Relaxed structures: Fm-3m Pd(110) on R3m InGaZnO4(11-20)

9 cells of Pd(110) on 2 of InGaZnO4(11-20), with [3-3-2] along [2-201]; the film is strained by +3.5% and −1.8% in the plane and −0.2% along its normal. The learned potential PET-MAD placed the film on the substrate, for up to three pairs of terminations. DFT then relaxed up to 6 Å on each side of the interface, with the rest of the substrate held and the rest of the film rigid, and the same atoms of each slab alone.

The interface (Ga22In22O88Pd81Zn22), relaxed in r2SCAN+rVV10:
235
Lattice="-3.822 8.5737 0 -11.4659 0 0 0 0 43.2" pbc="T T F"
O -13.31 4.18 6.988
O -7.577 4.18 6.988
O -13.363 7.833 7.018
O -7.63 7.833 7.018
O -11.153 2.14 7.098
O -5.42 2.14 7.098
O -9.683 5.733 7.131
O -3.95 5.733 7.131
In -9.531 3.436 7.245
In -3.798 3.436 7.245
Ga -13.57 6.018 7.259
Ga -7.837 6.018 7.259
Zn -11.1 0.28 7.357
Zn -5.367 0.28 7.357
O -10.439 8.067 8.626
O -4.706 8.067 8.626
Zn -12.371 8.566 8.64
Zn -6.638 8.566 8.64
O -8.553 2 8.658
O -2.82 2 8.658
In -12.398 3.05 8.659
In -6.665 3.05 8.659
Ga -10.542 6.088 8.74
Ga -4.809 6.088 8.74
O -12.428 6.097 8.803
O -6.695 6.097 8.803
O -10.586 4.138 8.972
O -4.853 4.138 8.972
O -11.488 1.94 10.388
O -5.755 1.94 10.388
In -9.554 2.963 10.415
In -3.821 2.963 10.415
O -7.678 4.095 10.382
O -1.945 4.095 10.382
Ga -13.383 6.053 10.419
Ga -7.65 6.053 10.419
O -9.55 6.177 10.397
O -3.817 6.177 10.397
O -13.33 8.072 10.352
O -7.597 8.072 10.352
Zn -15.267 8.552 10.408
Zn -9.534 8.552 10.408
Zn -8.599 0.006 12.045
Zn -2.866 0.006 12.045
O -8.599 1.974 12.045
O -2.866 1.974 12.045
In -12.421 3.033 12.045
In -6.688 3.033 12.045
O -10.51 4.107 12.045
O -4.777 4.107 12.045
O -12.421 6.074 12.045
Ga -10.51 6.055 12.045
O -6.688 6.074 12.045
Ga -4.777 6.055 12.045
O -10.51 8.024 12.045
O -4.777 8.024 12.045
Zn -11.466 0.006 13.7
Zn -5.733 0.006 13.7
O -11.466 1.974 13.7
O -5.733 1.974 13.7
In -9.555 3.033 13.7
In -3.822 3.033 13.7
O -7.644 4.107 13.7
O -1.911 4.107 13.7
Ga -13.377 6.055 13.7
O -9.555 6.074 13.7
Ga -7.644 6.055 13.7
O -3.822 6.074 13.7
O -13.377 8.024 13.7
O -7.644 8.024 13.7
Zn -8.599 0.006 15.354
Zn -2.866 0.006 15.354
O -8.599 1.974 15.354
O -2.866 1.974 15.354
In -12.421 3.033 15.354
In -6.688 3.033 15.354
O -10.51 4.107 15.354
O -4.777 4.107 15.354
O -12.421 6.074 15.354
Ga -10.51 6.055 15.354
O -6.688 6.074 15.354
Ga -4.777 6.055 15.354
O -10.51 8.024 15.354
O -4.777 8.024 15.354
Zn -11.466 0.006 17.009
Zn -5.733 0.006 17.009
O -11.466 1.974 17.009
O -5.733 1.974 17.009
In -9.555 3.033 17.009
In -3.822 3.033 17.009
O -7.644 4.107 17.009
O -1.911 4.107 17.009
Ga -13.377 6.055 17.009
O -9.555 6.074 17.009
Ga -7.644 6.055 17.009
O -3.822 6.074 17.009
O -13.377 8.024 17.009
O -7.644 8.024 17.009
Zn -8.599 0.006 18.664
Zn -2.866 0.006 18.664
O -8.599 1.974 18.664
O -2.866 1.974 18.664
In -12.421 3.033 18.664
In -6.688 3.033 18.664
O -10.51 4.107 18.664
O -4.777 4.107 18.664
O -12.421 6.074 18.664
Ga -10.51 6.055 18.664
O -6.688 6.074 18.664
Ga -4.777 6.055 18.664
O -10.51 8.024 18.664
O -4.777 8.024 18.664
Zn -5.739 0.027 20.304
Zn -11.433 0.073 20.258
O -11.45 2.025 20.328
O -5.719 1.987 20.312
In -9.552 3.066 20.343
In -3.816 3.068 20.317
O -7.64 4.079 20.321
O -1.898 4.11 20.315
O -9.562 6.013 20.314
Ga -7.657 6.034 20.305
O -3.799 6.025 20.29
Ga -13.365 6.064 20.316
O -13.376 8.037 20.317
O -7.679 8.014 20.29
Zn -2.833 0.057 21.843
O -4.807 8.049 21.818
Zn -8.546 0.056 21.92
O -6.64 6.04 21.883
Ga -4.764 6.047 21.919
O -10.519 7.993 21.927
O -8.611 2.008 22.041
O -2.844 2.003 21.976
In -6.672 3.002 21.986
In -12.429 3.107 21.995
O -4.751 4.087 22.032
Ga -10.496 6.02 21.987
O -12.408 6.083 21.951
O -10.489 4.088 22.086
O -5.62 1.702 23.378
O -11.522 1.87 23.475
O -2.001 4.248 23.539
O -9.371 6.202 23.507
O -3.828 6.353 23.517
O -7.489 7.987 23.498
Zn -3.898 8.476 23.486
In -3.856 2.919 23.617
O -7.516 4.135 23.569
Ga -7.429 6.034 23.636
Ga -13.389 6.15 23.625
O -13.33 8.116 23.56
Zn -9.487 8.296 23.584
In -9.599 2.939 23.748
Pd -5.174 6.177 25.194
Pd -11.756 7.06 25.326
Pd -9.832 0.467 25.448
Pd -9.742 5.256 25.37
Pd -5.407 1.56 25.485
Pd -12.118 2.305 25.459
Pd -7.494 3.373 25.498
Pd -2.746 4.253 25.54
Pd -7.047 8.232 25.46
Pd -4.667 8.537 26.639
Pd -9.832 2.879 26.712
Pd -5.15 3.926 26.73
Pd -7.323 5.785 26.653
Pd -14.098 6.667 26.693
Pd -9.42 7.655 26.672
Pd -7.654 0.951 26.78
Pd -3.022 1.942 26.77
Pd -11.945 4.773 26.778
Pd -10.045 0.509 28.095
Pd -5.358 1.477 28.094
Pd -12.169 2.401 28.086
Pd -7.489 3.369 28.106
Pd -2.832 4.327 28.146
Pd -9.603 5.271 28.085
Pd -4.957 6.25 28.055
Pd -11.736 7.166 28.105
Pd -7.055 8.137 28.067
Pd -0.918 0.031 29.44
Pd -9.835 2.895 29.45
Pd -7.276 5.766 29.438
Pd -9.401 7.661 29.447
Pd -7.71 0.991 29.478
Pd -3.037 1.932 29.481
Pd -5.167 3.865 29.468
Pd -11.947 4.797 29.48
Pd -14.084 6.71 29.456
Pd -10.046 0.518 30.838
Pd -5.375 1.47 30.838
Pd -12.17 2.423 30.838
Pd -7.498 3.376 30.838
Pd -2.827 4.328 30.838
Pd -9.622 5.281 30.838
Pd -4.95 6.234 30.838
Pd -11.745 7.186 30.838
Pd -7.074 8.139 30.838
Pd -0.915 0.043 32.178
Pd -7.709 0.996 32.178
Pd -3.038 1.948 32.178
Pd -9.833 2.901 32.178
Pd -5.161 3.853 32.178
Pd -11.956 4.806 32.178
Pd -7.285 5.759 32.178
Pd -14.079 6.711 32.178
Pd -9.408 7.664 32.178
Pd -10.043 0.52 33.546
Pd -5.371 1.472 33.546
Pd -12.166 2.425 33.546
Pd -7.495 3.377 33.546
Pd -2.823 4.33 33.546
Pd -9.618 5.283 33.546
Pd -4.947 6.235 33.546
Pd -11.741 7.188 33.546
Pd -7.07 8.141 33.546
Pd -0.91 0.042 34.952
Pd -7.705 0.995 34.952
Pd -3.034 1.947 34.952
Pd -9.828 2.9 34.952
Pd -5.157 3.853 34.952
Pd -11.952 4.805 34.952
Pd -7.28 5.758 34.952
Pd -14.075 6.71 34.952
Pd -9.404 7.663 34.952
Pd -10.04 0.518 36.212
Pd -5.369 1.47 36.212
Pd -12.164 2.423 36.212
Pd -7.492 3.376 36.212
Pd -2.821 4.328 36.212
Pd -9.616 5.281 36.212
Pd -4.944 6.234 36.212
Pd -11.739 7.186 36.212
Pd -7.068 8.139 36.212

The strained slab of Fm-3m Pd(110) alone (Pd81), relaxed in r2SCAN+rVV10:
81
Lattice="-3.822 8.5737 0 -11.4659 0 0 0 0 24" pbc="T T F"
Pd -10.056 0.518 6.629
Pd -5.385 1.469 6.629
Pd -12.18 2.422 6.629
Pd -7.509 3.375 6.628
Pd -2.837 4.327 6.629
Pd -9.632 5.281 6.629
Pd -4.96 6.232 6.629
Pd -11.754 7.187 6.629
Pd -7.083 8.137 6.629
Pd -0.926 0.041 7.866
Pd -7.721 0.994 7.866
Pd -3.05 1.945 7.865
Pd -9.845 2.899 7.866
Pd -5.174 3.851 7.865
Pd -11.968 4.805 7.865
Pd -7.297 5.756 7.866
Pd -14.091 6.709 7.865
Pd -9.419 7.662 7.866
Pd -10.059 0.517 9.288
Pd -5.387 1.47 9.288
Pd -12.182 2.423 9.288
Pd -7.511 3.375 9.288
Pd -2.839 4.327 9.288
Pd -9.634 5.281 9.288
Pd -4.962 6.233 9.288
Pd -11.757 7.186 9.288
Pd -7.086 8.138 9.288
Pd -0.929 0.041 10.631
Pd -7.724 0.993 10.631
Pd -3.052 1.946 10.631
Pd -9.847 2.898 10.631
Pd -5.176 3.851 10.631
Pd -11.97 4.804 10.631
Pd -7.299 5.756 10.631
Pd -14.093 6.709 10.631
Pd -9.422 7.662 10.631
Pd -10.059 0.516 12.009
Pd -5.388 1.469 12.009
Pd -12.183 2.422 12.009
Pd -7.511 3.374 12.009
Pd -2.84 4.327 12.009
Pd -9.635 5.28 12.009
Pd -4.963 6.232 12.009
Pd -11.758 7.185 12.009
Pd -7.087 8.138 12.009
Pd -0.928 0.042 13.349
Pd -7.722 0.994 13.349
Pd -3.051 1.947 13.349
Pd -9.846 2.9 13.349
Pd -5.174 3.852 13.349
Pd -11.969 4.805 13.349
Pd -7.298 5.758 13.349
Pd -14.092 6.71 13.349
Pd -9.421 7.663 13.349
Pd -10.056 0.518 14.717
Pd -5.384 1.471 14.717
Pd -12.179 2.424 14.717
Pd -7.508 3.376 14.717
Pd -2.836 4.329 14.717
Pd -9.631 5.282 14.717
Pd -4.96 6.234 14.717
Pd -11.754 7.187 14.717
Pd -7.083 8.139 14.717
Pd -0.923 0.041 16.123
Pd -7.718 0.994 16.123
Pd -3.047 1.946 16.123
Pd -9.841 2.899 16.123
Pd -5.17 3.851 16.123
Pd -11.965 4.804 16.123
Pd -7.293 5.757 16.123
Pd -14.088 6.709 16.123
Pd -9.417 7.662 16.123
Pd -10.053 0.517 17.383
Pd -5.382 1.469 17.383
Pd -12.176 2.422 17.383
Pd -7.505 3.374 17.383
Pd -2.834 4.327 17.383
Pd -9.629 5.28 17.383
Pd -4.957 6.232 17.383
Pd -11.752 7.185 17.383
Pd -7.08 8.138 17.383
